Relaxed structures from a DFT study of C at the Σ11 (113)[1-10] symmetric tilt grain boundary in fcc Cu

They can include metastable forms and reference structures, such as a clean host or a free molecule. Learned potentials proposed many of the starting structures, and made any amorphous part.

A periodic cell (CCu176), relaxed in r2SCAN with the first 24 atoms held:
177
Lattice="5.0567 -8.3857 0 5.0567 8.3857 0 0 0 24.0057" pbc="T T T"
Cu 5.689 -6.271 0
Cu 1.896 -2.078 0
Cu 4.424 -2.078 0
Cu 6.953 -2.078 0
Cu 3.16 2.115 0
Cu 5.689 2.115 0
Cu 8.217 2.115 0
Cu 4.424 6.308 0
Cu 3.16 -3.997 1.195
Cu 5.689 -3.997 1.195
Cu 1.896 0.196 1.195
Cu 4.425 0.196 1.195
Cu 6.953 0.196 1.195
Cu 9.481 0.196 1.195
Cu 3.16 4.389 1.195
Cu 5.689 4.389 1.195
Cu 3.16 -3.997 22.811
Cu 5.689 -3.997 22.811
Cu 1.896 0.196 22.811
Cu 4.425 0.196 22.811
Cu 6.953 0.196 22.811
Cu 9.481 0.196 22.811
Cu 3.16 4.389 22.811
Cu 5.689 4.389 22.811
Cu 4.427 -5.914 2.201
Cu 3.164 -1.722 2.201
Cu 5.692 -1.721 2.199
Cu 8.221 -1.721 2.2
Cu 1.898 2.472 2.202
Cu 4.426 2.472 2.201
Cu 6.954 2.471 2.198
Cu 5.692 6.664 2.202
Cu 4.432 -3.623 3.324
Cu 6.958 -3.622 3.322
Cu 0.636 0.571 3.325
Cu 3.165 0.57 3.325
Cu 5.693 0.569 3.324
Cu 8.222 0.569 3.323
Cu 4.427 4.762 3.325
Cu 6.958 4.761 3.323
Cu 5.698 -5.533 4.371
Cu 1.905 -1.34 4.368
Cu 4.434 -1.342 4.367
Cu 6.962 -1.343 4.366
Cu 3.167 2.851 4.372
Cu 5.695 2.851 4.367
Cu 8.225 2.851 4.366
Cu 4.433 7.045 4.368
Cu 3.174 -3.241 5.462
Cu 5.703 -3.241 5.468
Cu 1.907 0.953 5.471
Cu 4.432 0.951 5.466
Cu 6.963 0.951 5.462
Cu 9.495 0.952 5.468
Cu 3.169 5.143 5.468
Cu 5.699 5.144 5.462
Cu 4.441 -5.149 6.523
Cu 6.968 -5.148 6.53
Cu 0.645 -0.956 6.523
Cu 3.176 -0.956 6.521
Cu 5.703 -0.957 6.517
Cu 8.231 -0.956 6.519
Cu 4.439 3.237 6.523
Cu 6.968 3.238 6.516
Cu 5.708 -7.047 7.631
Cu 1.913 -2.859 7.611
Cu 4.445 -2.861 7.615
Cu 6.971 -2.851 7.627
Cu 3.176 1.337 7.63
Cu 5.707 1.337 7.611
Cu 8.232 1.337 7.613
Cu 4.439 5.526 7.617
Cu 3.179 -4.767 8.661
Cu 5.71 -4.766 8.677
Cu 1.915 -0.584 8.66
Cu 4.449 -0.579 8.663
Cu 6.97 -0.57 8.661
Cu 9.493 -0.575 8.665
Cu 3.18 3.619 8.678
Cu 5.711 3.621 8.66
Cu 4.422 -6.661 9.779
Cu 3.186 -2.491 9.778
Cu 5.705 -2.469 9.793
Cu 8.241 -2.466 9.793
Cu 1.917 1.722 9.803
Cu 4.468 1.721 9.774
Cu 6.973 1.719 9.788
Cu 5.708 5.902 9.782
Cu 4.436 -4.39 10.805
Cu 6.974 -4.357 10.804
Cu 0.611 -0.226 10.783
Cu 3.218 -0.236 10.777
Cu 5.72 -0.203 10.802
Cu 8.224 -0.198 10.803
Cu 4.458 3.996 10.804
Cu 6.975 3.989 10.799
Cu 5.67 -6.24 12.008
Cu 1.921 -2.19 12.003
Cu 4.466 -2.14 12.003
Cu 6.98 -2.106 12.003
C 1.922 0.664 11.998
Cu 3.233 2.144 11.999
Cu 5.73 2.075 12.002
Cu 8.232 2.079 12.003
Cu 4.435 6.249 12.003
Cu 4.441 -4.387 13.202
Cu 6.982 -4.357 13.201
Cu 0.622 -0.228 13.226
Cu 3.225 -0.23 13.223
Cu 5.729 -0.201 13.202
Cu 8.233 -0.198 13.202
Cu 4.463 3.995 13.201
Cu 6.98 3.989 13.208
Cu 4.426 -6.661 14.231
Cu 3.188 -2.486 14.224
Cu 5.712 -2.468 14.213
Cu 8.248 -2.467 14.213
Cu 1.923 1.724 14.207
Cu 4.472 1.723 14.226
Cu 6.977 1.719 14.218
Cu 5.712 5.9 14.228
Cu 3.181 -4.765 15.346
Cu 5.712 -4.766 15.329
Cu 1.92 -0.582 15.346
Cu 4.455 -0.576 15.34
Cu 6.977 -0.569 15.344
Cu 9.498 -0.575 15.341
Cu 3.185 3.622 15.33
Cu 5.714 3.62 15.346
Cu 5.712 -7.048 16.376
Cu 1.917 -2.858 16.395
Cu 4.449 -2.86 16.387
Cu 6.973 -2.851 16.378
Cu 3.181 1.339 16.375
Cu 5.711 1.337 16.393
Cu 8.235 1.337 16.393
Cu 4.441 5.528 16.391
Cu 4.444 -5.149 17.483
Cu 6.971 -5.147 17.476
Cu 0.648 -0.956 17.483
Cu 3.18 -0.956 17.483
Cu 5.706 -0.956 17.487
Cu 8.233 -0.957 17.488
Cu 4.442 3.236 17.485
Cu 6.972 3.238 17.49
Cu 3.176 -3.242 18.542
Cu 5.705 -3.243 18.537
Cu 1.911 0.952 18.535
Cu 4.437 0.951 18.538
Cu 6.966 0.951 18.544
Cu 9.498 0.953 18.537
Cu 3.171 5.142 18.538
Cu 5.701 5.144 18.542
Cu 5.701 -5.534 19.635
Cu 1.906 -1.341 19.636
Cu 4.435 -1.342 19.638
Cu 6.963 -1.343 19.64
Cu 3.17 2.851 19.635
Cu 5.699 2.851 19.639
Cu 8.229 2.851 19.639
Cu 4.434 7.044 19.637
Cu 4.432 -3.624 20.681
Cu 6.958 -3.624 20.684
Cu 0.638 0.569 20.68
Cu 3.167 0.569 20.681
Cu 5.694 0.57 20.682
Cu 8.225 0.57 20.681
Cu 4.428 4.762 20.681
Cu 6.958 4.761 20.683
Cu 4.429 -5.914 21.805
Cu 3.163 -1.721 21.804
Cu 5.69 -1.721 21.807
Cu 8.221 -1.721 21.806
Cu 1.9 2.471 21.803
Cu 4.428 2.471 21.806
Cu 6.957 2.47 21.805
Cu 5.691 6.665 21.804

A periodic cell (CCu176), relaxed in r2SCAN with the first 24 atoms held:
177
Lattice="5.0567 -8.3857 0 5.0567 8.3857 0 0 0 24.0057" pbc="T T T"
Cu 5.689 -6.271 0
Cu 1.896 -2.078 0
Cu 4.424 -2.078 0
Cu 6.953 -2.078 0
Cu 3.16 2.115 0
Cu 5.689 2.115 0
Cu 8.217 2.115 0
Cu 4.424 6.308 0
Cu 3.16 -3.997 1.195
Cu 5.689 -3.997 1.195
Cu 1.896 0.196 1.195
Cu 4.425 0.196 1.195
Cu 6.953 0.196 1.195
Cu 9.481 0.196 1.195
Cu 3.16 4.389 1.195
Cu 5.689 4.389 1.195
Cu 3.16 -3.997 22.811
Cu 5.689 -3.997 22.811
Cu 1.896 0.196 22.811
Cu 4.425 0.196 22.811
Cu 6.953 0.196 22.811
Cu 9.481 0.196 22.811
Cu 3.16 4.389 22.811
Cu 5.689 4.389 22.811
Cu 4.427 -5.912 2.198
Cu 3.166 -1.719 2.198
Cu 5.691 -1.718 2.197
Cu 8.217 -1.719 2.2
Cu 1.9 2.474 2.198
Cu 4.429 2.473 2.195
Cu 6.956 2.473 2.195
Cu 5.691 6.666 2.197
Cu 4.432 -3.616 3.324
Cu 6.958 -3.616 3.324
Cu 0.638 0.578 3.318
Cu 3.168 0.575 3.318
Cu 5.695 0.574 3.316
Cu 8.222 0.575 3.321
Cu 4.43 4.769 3.317
Cu 6.96 4.769 3.317
Cu 5.698 -5.522 4.362
Cu 1.907 -1.33 4.358
Cu 4.437 -1.333 4.365
Cu 6.96 -1.334 4.367
Cu 3.17 2.862 4.358
Cu 5.699 2.862 4.356
Cu 8.228 2.863 4.36
Cu 4.434 7.055 4.359
Cu 3.173 -3.227 5.456
Cu 5.702 -3.226 5.471
Cu 1.91 0.965 5.455
Cu 4.439 0.963 5.45
Cu 6.963 0.965 5.452
Cu 9.493 0.967 5.457
Cu 3.177 5.159 5.455
Cu 5.703 5.158 5.451
Cu 4.437 -5.127 6.514
Cu 6.974 -5.129 6.512
Cu 0.648 -0.945 6.51
Cu 3.179 -0.941 6.509
Cu 5.705 -0.93 6.523
Cu 8.231 -0.938 6.51
Cu 4.442 3.25 6.504
Cu 6.967 3.251 6.506
Cu 5.705 -7.043 7.59
Cu 1.915 -2.845 7.602
Cu 4.438 -2.824 7.616
Cu 6.979 -2.826 7.615
Cu 3.191 1.343 7.597
Cu 8.219 1.349 7.601
Cu 5.704 1.355 7.607
Cu 4.445 5.542 7.603
Cu 5.709 -4.716 8.639
Cu 3.209 3.635 8.65
Cu 3.151 -4.746 8.656
Cu 1.92 -0.577 8.651
Cu 4.443 -0.552 8.673
Cu 9.499 -0.571 8.654
Cu 6.97 -0.549 8.672
Cu 5.708 3.629 8.653
Cu 4.364 -6.724 9.769
Cu 3.161 -2.448 9.784
Cu 5.712 -2.428 9.808
Cu 8.262 -2.449 9.784
Cu 1.986 1.651 9.761
Cu 4.462 1.719 9.792
Cu 6.95 1.723 9.793
Cu 5.712 5.91 9.773
C 5.712 -5.528 10.409
Cu 0.648 -0.249 10.813
Cu 3.195 -0.213 10.82
Cu 5.705 -0.188 10.827
Cu 8.216 -0.211 10.819
Cu 4.484 3.993 10.805
Cu 6.941 3.998 10.807
Cu 4.333 -4.296 10.865
Cu 7.097 -4.303 10.858
Cu 1.926 -2.136 12.008
Cu 4.446 -2.085 12.037
Cu 6.981 -2.091 12.032
Cu 3.217 2.061 12.032
Cu 5.713 2.072 12.016
Cu 8.207 2.064 12.037
Cu 4.448 6.246 12.006
Cu 5.71 -6.374 12.124
Cu 0.661 -0.234 13.224
Cu 3.175 -0.196 13.215
Cu 5.719 -0.193 13.217
Cu 8.261 -0.196 13.214
Cu 4.443 3.989 13.201
Cu 6.978 3.989 13.204
Cu 4.443 -4.39 13.256
Cu 6.98 -4.392 13.251
Cu 3.178 -2.475 14.227
Cu 5.712 -2.469 14.232
Cu 8.245 -2.474 14.225
Cu 4.45 1.715 14.227
Cu 6.98 1.715 14.228
Cu 5.71 5.895 14.223
Cu 4.45 -6.683 14.253
Cu 1.924 1.704 14.253
Cu 4.445 -0.573 15.345
Cu 6.979 -0.572 15.345
Cu 5.71 3.616 15.34
Cu 3.175 -4.772 15.354
Cu 5.712 -4.771 15.361
Cu 1.919 -0.585 15.356
Cu 9.504 -0.584 15.357
Cu 3.19 3.614 15.352
Cu 5.708 -7.058 16.41
Cu 1.913 -2.863 16.394
Cu 4.44 -2.858 16.392
Cu 6.975 -2.856 16.392
Cu 3.181 1.333 16.401
Cu 5.708 1.335 16.39
Cu 8.235 1.332 16.401
Cu 4.445 5.524 16.395
Cu 4.438 -5.152 17.492
Cu 6.97 -5.152 17.492
Cu 0.648 -0.962 17.495
Cu 3.177 -0.96 17.494
Cu 5.705 -0.959 17.486
Cu 8.232 -0.96 17.494
Cu 4.443 3.234 17.491
Cu 6.966 3.234 17.491
Cu 3.172 -3.244 18.544
Cu 5.701 -3.243 18.541
Cu 4.438 0.948 18.545
Cu 6.963 0.948 18.546
Cu 3.173 5.141 18.545
Cu 5.701 5.142 18.547
Cu 1.91 0.947 18.551
Cu 9.492 0.947 18.551
Cu 5.698 -5.536 19.643
Cu 1.905 -1.345 19.645
Cu 4.434 -1.344 19.642
Cu 6.96 -1.344 19.643
Cu 3.17 2.849 19.642
Cu 8.226 2.849 19.641
Cu 5.698 2.85 19.643
Cu 4.432 7.041 19.645
Cu 4.43 -3.626 20.683
Cu 6.958 -3.625 20.684
Cu 0.636 0.567 20.687
Cu 3.166 0.568 20.687
Cu 5.694 0.568 20.686
Cu 8.221 0.568 20.686
Cu 4.43 4.76 20.686
Cu 6.959 4.76 20.686
Cu 4.427 -5.915 21.808
Cu 3.163 -1.722 21.808
Cu 5.691 -1.723 21.807
Cu 8.219 -1.722 21.808
Cu 1.898 2.471 21.808
Cu 4.426 2.471 21.807
Cu 6.956 2.471 21.806
Cu 5.691 6.663 21.809

A periodic cell (CCu176), relaxed in r2SCAN with the first 24 atoms held:
177
Lattice="5.0567 -8.3857 0 5.0567 8.3857 0 0 0 24.0057" pbc="T T T"
Cu 5.689 -6.271 0
Cu 1.896 -2.078 0
Cu 4.424 -2.078 0
Cu 6.953 -2.078 0
Cu 3.16 2.115 0
Cu 5.689 2.115 0
Cu 8.217 2.115 0
Cu 4.424 6.308 0
Cu 3.16 -3.997 1.195
Cu 5.689 -3.997 1.195
Cu 1.896 0.196 1.195
Cu 4.425 0.196 1.195
Cu 6.953 0.196 1.195
Cu 9.481 0.196 1.195
Cu 3.16 4.389 1.195
Cu 5.689 4.389 1.195
Cu 3.16 -3.997 22.811
Cu 5.689 -3.997 22.811
Cu 1.896 0.196 22.811
Cu 4.425 0.196 22.811
Cu 6.953 0.196 22.811
Cu 9.481 0.196 22.811
Cu 3.16 4.389 22.811
Cu 5.689 4.389 22.811
Cu 4.428 -5.897 2.197
Cu 3.163 -1.706 2.191
Cu 5.692 -1.708 2.19
Cu 8.22 -1.71 2.187
Cu 1.9 2.491 2.201
Cu 4.426 2.49 2.202
Cu 6.953 2.489 2.197
Cu 5.691 6.678 2.191
Cu 4.432 -3.584 3.318
Cu 6.962 -3.585 3.324
Cu 0.641 0.609 3.312
Cu 3.165 0.61 3.314
Cu 5.69 0.608 3.31
Cu 8.223 0.607 3.304
Cu 4.426 4.8 3.326
Cu 6.956 4.802 3.319
Cu 1.902 -1.288 4.347
Cu 4.435 -1.289 4.343
Cu 6.963 -1.29 4.338
Cu 4.431 7.097 4.34
Cu 5.699 -5.474 4.362
Cu 3.169 2.913 4.371
Cu 5.695 2.912 4.361
Cu 8.226 2.913 4.353
Cu 1.909 1.03 5.446
Cu 4.433 1.029 5.445
Cu 6.966 1.028 5.421
Cu 9.489 1.028 5.424
Cu 3.171 -3.165 5.456
Cu 5.705 -3.166 5.462
Cu 3.171 5.231 5.48
Cu 5.694 5.223 5.467
Cu 4.437 -5.044 6.501
Cu 6.969 -5.045 6.524
Cu 0.63 -0.871 6.48
Cu 3.172 -0.879 6.474
Cu 5.715 -0.875 6.474
Cu 8.228 -0.863 6.479
Cu 4.435 3.34 6.525
Cu 6.967 3.345 6.501
Cu 5.731 1.45 7.544
Cu 5.678 -6.933 7.551
Cu 1.909 -2.741 7.629
Cu 4.445 -2.749 7.622
Cu 3.176 1.44 7.589
Cu 8.231 1.449 7.556
Cu 6.965 -2.724 7.654
Cu 4.439 5.665 7.655
Cu 3.176 -4.621 8.642
Cu 1.846 -0.493 8.591
Cu 4.496 -0.506 8.578
Cu 6.983 -0.456 8.621
Cu 9.474 -0.451 8.623
Cu 5.693 -4.616 8.653
Cu 3.174 3.791 8.665
Cu 5.715 3.773 8.652
Cu 4.428 -6.55 9.692
C 3.185 0.435 9.689
Cu 6.995 1.835 9.69
Cu 1.859 1.894 9.705
Cu 4.509 1.893 9.696
Cu 3.176 -2.345 9.884
Cu 5.72 -2.301 9.895
Cu 8.235 -2.271 9.904
Cu 5.692 6.088 9.896
Cu 4.433 -4.378 10.797
Cu 6.955 -4.341 10.805
Cu 4.434 4.043 10.802
Cu 6.961 4.007 10.796
Cu 4.505 -0.17 11.044
Cu 7.005 -0.164 11.028
Cu 9.501 -0.163 11.03
Cu 1.882 -0.168 11.056
Cu 5.737 1.976 11.946
Cu 8.245 1.957 11.938
Cu 5.697 -6.408 11.953
Cu 3.19 1.997 11.962
Cu 1.919 -2.329 12.129
Cu 4.457 -2.328 12.125
Cu 6.979 -2.305 12.133
Cu 4.454 6.081 12.132
Cu 4.456 -4.551 13.207
Cu 6.986 -4.546 13.204
Cu 3.19 -0.351 13.171
Cu 0.655 -0.338 13.173
Cu 5.723 -0.336 13.168
Cu 8.247 -0.333 13.178
Cu 4.466 3.841 13.202
Cu 6.996 3.833 13.206
Cu 4.449 -6.801 14.188
Cu 1.924 1.581 14.176
Cu 4.451 1.582 14.175
Cu 6.98 1.585 14.187
Cu 3.19 -2.619 14.267
Cu 5.718 -2.619 14.265
Cu 8.246 -2.612 14.264
Cu 5.718 5.767 14.269
Cu 3.187 -4.891 15.343
Cu 5.715 -4.893 15.337
Cu 1.921 -0.686 15.317
Cu 4.45 -0.686 15.316
Cu 6.976 -0.684 15.319
Cu 9.506 -0.685 15.322
Cu 3.187 3.494 15.336
Cu 5.716 3.493 15.338
Cu 5.711 -7.152 16.365
Cu 1.918 -2.962 16.407
Cu 4.447 -2.962 16.406
Cu 6.976 -2.962 16.404
Cu 3.181 1.232 16.364
Cu 5.707 1.234 16.365
Cu 8.237 1.233 16.37
Cu 4.445 5.423 16.404
Cu 4.443 -5.238 17.485
Cu 0.649 -1.038 17.472
Cu 3.177 -1.038 17.472
Cu 5.705 -1.037 17.472
Cu 8.233 -1.039 17.473
Cu 1.915 3.148 17.482
Cu 4.442 3.148 17.482
Cu 6.971 3.149 17.485
Cu 3.174 -3.312 18.548
Cu 5.703 -3.312 18.546
Cu 1.909 0.882 18.53
Cu 4.438 0.884 18.531
Cu 6.965 0.883 18.529
Cu 9.496 0.883 18.529
Cu 3.173 5.074 18.548
Cu 5.701 5.075 18.547
Cu 5.7 -5.587 19.638
Cu 1.905 -1.39 19.631
Cu 4.435 -1.39 19.631
Cu 6.961 -1.39 19.633
Cu 3.171 2.799 19.637
Cu 5.699 2.799 19.639
Cu 8.228 2.797 19.639
Cu 4.434 6.995 19.632
Cu 4.431 -3.659 20.684
Cu 6.959 -3.658 20.685
Cu 0.638 0.535 20.679
Cu 3.166 0.534 20.679
Cu 5.695 0.535 20.68
Cu 8.223 0.534 20.677
Cu 4.43 4.727 20.685
Cu 6.958 4.727 20.684
Cu 4.428 -5.93 21.807
Cu 3.162 -1.735 21.803
Cu 5.69 -1.736 21.804
Cu 8.219 -1.736 21.804
Cu 1.9 2.456 21.806
Cu 4.428 2.456 21.807
Cu 6.957 2.456 21.807
Cu 5.691 6.65 21.803

A periodic cell (CCu176), relaxed in r2SCAN with the first 24 atoms held:
177
Lattice="5.0567 -8.3857 0 5.0567 8.3857 0 0 0 24.0057" pbc="T T T"
Cu 5.689 -6.271 0
Cu 1.896 -2.078 0
Cu 4.424 -2.078 0
Cu 6.953 -2.078 0
Cu 3.16 2.115 0
Cu 5.689 2.115 0
Cu 8.217 2.115 0
Cu 4.424 6.308 0
Cu 3.16 -3.997 1.195
Cu 5.689 -3.997 1.195
Cu 1.896 0.196 1.195
Cu 4.425 0.196 1.195
Cu 6.953 0.196 1.195
Cu 9.481 0.196 1.195
Cu 3.16 4.389 1.195
Cu 5.689 4.389 1.195
Cu 3.16 -3.997 22.811
Cu 5.689 -3.997 22.811
Cu 1.896 0.196 22.811
Cu 4.425 0.196 22.811
Cu 6.953 0.196 22.811
Cu 9.481 0.196 22.811
Cu 3.16 4.389 22.811
Cu 5.689 4.389 22.811
Cu 4.428 -5.91 2.194
Cu 3.163 -1.717 2.194
Cu 5.693 -1.719 2.195
Cu 8.219 -1.719 2.193
Cu 1.9 2.477 2.203
Cu 4.427 2.477 2.203
Cu 6.955 2.476 2.193
Cu 5.689 6.667 2.198
Cu 4.43 -3.612 3.314
Cu 6.96 -3.615 3.323
Cu 0.634 0.581 3.314
Cu 3.165 0.581 3.315
Cu 5.697 0.579 3.311
Cu 8.222 0.582 3.317
Cu 4.426 4.77 3.325
Cu 6.958 4.774 3.315
Cu 5.692 -5.517 4.359
Cu 1.902 -1.325 4.356
Cu 4.433 -1.327 4.353
Cu 6.962 -1.327 4.353
Cu 3.169 2.867 4.375
Cu 5.704 2.869 4.357
Cu 8.226 2.867 4.356
Cu 4.429 7.061 4.354
Cu 1.894 0.974 5.441
Cu 4.448 0.971 5.438
Cu 3.17 -3.231 5.453
Cu 5.697 -3.222 5.451
Cu 6.965 0.968 5.454
Cu 9.487 0.969 5.456
Cu 3.17 5.178 5.468
Cu 5.7 5.167 5.452
Cu 4.435 -5.136 6.514
Cu 6.952 -5.102 6.512
Cu 3.17 -0.951 6.489
Cu 0.628 -0.942 6.503
Cu 5.713 -0.947 6.5
Cu 8.226 -0.932 6.514
Cu 6.967 3.25 6.513
Cu 4.45 3.282 6.51
Cu 3.175 1.414 7.521
Cu 5.676 -7.024 7.612
Cu 1.907 -2.862 7.607
Cu 4.439 -2.866 7.604
Cu 6.96 -2.829 7.628
Cu 5.724 1.358 7.606
Cu 8.228 1.351 7.619
Cu 4.439 5.559 7.629
Cu 1.833 -0.631 8.645
Cu 4.502 -0.638 8.64
Cu 3.173 -4.765 8.67
Cu 5.691 -4.743 8.677
Cu 6.981 -0.567 8.673
Cu 9.472 -0.562 8.674
Cu 5.712 3.64 8.676
Cu 3.173 3.673 8.682
C 3.172 0.596 9.24
Cu 4.418 -6.662 9.81
Cu 3.171 -2.522 9.809
Cu 5.707 -2.483 9.814
Cu 8.228 -2.461 9.819
Cu 6.989 1.719 9.809
Cu 5.692 5.903 9.814
Cu 1.834 1.799 9.867
Cu 4.521 1.79 9.86
Cu 4.436 -4.409 10.826
Cu 6.956 -4.357 10.848
Cu 0.603 -0.208 10.839
Cu 5.732 -0.212 10.833
Cu 8.226 -0.201 10.826
Cu 4.434 4.022 10.843
Cu 6.96 3.974 10.825
Cu 3.164 -0.278 10.927
Cu 5.694 -6.302 12.049
Cu 1.908 -2.151 12.041
Cu 4.452 -2.149 12.038
Cu 6.974 -2.113 12.034
Cu 5.726 2.078 12.044
Cu 8.24 2.063 12.031
Cu 4.445 6.271 12.034
Cu 3.181 2.089 12.065
Cu 4.446 -4.399 13.227
Cu 6.976 -4.392 13.23
Cu 0.673 -0.202 13.223
Cu 5.709 -0.202 13.221
Cu 8.248 -0.2 13.219
Cu 4.456 3.993 13.227
Cu 6.985 3.984 13.226
Cu 3.191 -0.224 13.27
Cu 4.448 -6.675 14.236
Cu 3.183 -2.489 14.248
Cu 5.712 -2.483 14.233
Cu 8.241 -2.477 14.231
Cu 1.921 1.711 14.237
Cu 4.452 1.712 14.235
Cu 6.979 1.709 14.235
Cu 5.712 5.904 14.236
Cu 6.976 -0.578 15.349
Cu 9.505 -0.579 15.35
Cu 3.182 -4.774 15.359
Cu 5.71 -4.773 15.355
Cu 1.913 -0.582 15.369
Cu 4.455 -0.581 15.368
Cu 3.183 3.617 15.353
Cu 5.713 3.614 15.355
Cu 5.706 -7.052 16.398
Cu 1.913 -2.862 16.403
Cu 4.444 -2.862 16.402
Cu 6.971 -2.86 16.396
Cu 3.18 1.33 16.397
Cu 5.709 1.334 16.399
Cu 8.236 1.331 16.399
Cu 4.442 5.526 16.397
Cu 4.439 -5.153 17.497
Cu 6.969 -5.153 17.492
Cu 0.643 -0.96 17.499
Cu 3.176 -0.962 17.5
Cu 5.707 -0.96 17.499
Cu 8.232 -0.959 17.491
Cu 4.439 3.233 17.493
Cu 6.969 3.233 17.498
Cu 5.701 -3.245 18.548
Cu 1.908 0.948 18.547
Cu 4.437 0.949 18.548
Cu 6.965 0.95 18.548
Cu 9.493 0.949 18.547
Cu 3.172 5.141 18.548
Cu 5.699 5.141 18.548
Cu 3.172 -3.246 18.551
Cu 5.699 -5.537 19.644
Cu 1.903 -1.345 19.646
Cu 4.434 -1.345 19.647
Cu 6.962 -1.343 19.646
Cu 3.169 2.849 19.644
Cu 5.697 2.849 19.645
Cu 8.226 2.847 19.648
Cu 4.431 7.042 19.646
Cu 4.43 -3.626 20.687
Cu 6.958 -3.624 20.686
Cu 0.637 0.568 20.687
Cu 3.165 0.568 20.686
Cu 5.694 0.568 20.688
Cu 8.222 0.568 20.685
Cu 4.429 4.761 20.687
Cu 6.957 4.76 20.687
Cu 4.427 -5.915 21.81
Cu 3.162 -1.722 21.809
Cu 5.69 -1.722 21.809
Cu 8.219 -1.721 21.811
Cu 1.899 2.471 21.808
Cu 4.426 2.471 21.809
Cu 6.955 2.47 21.81
Cu 5.69 6.664 21.808
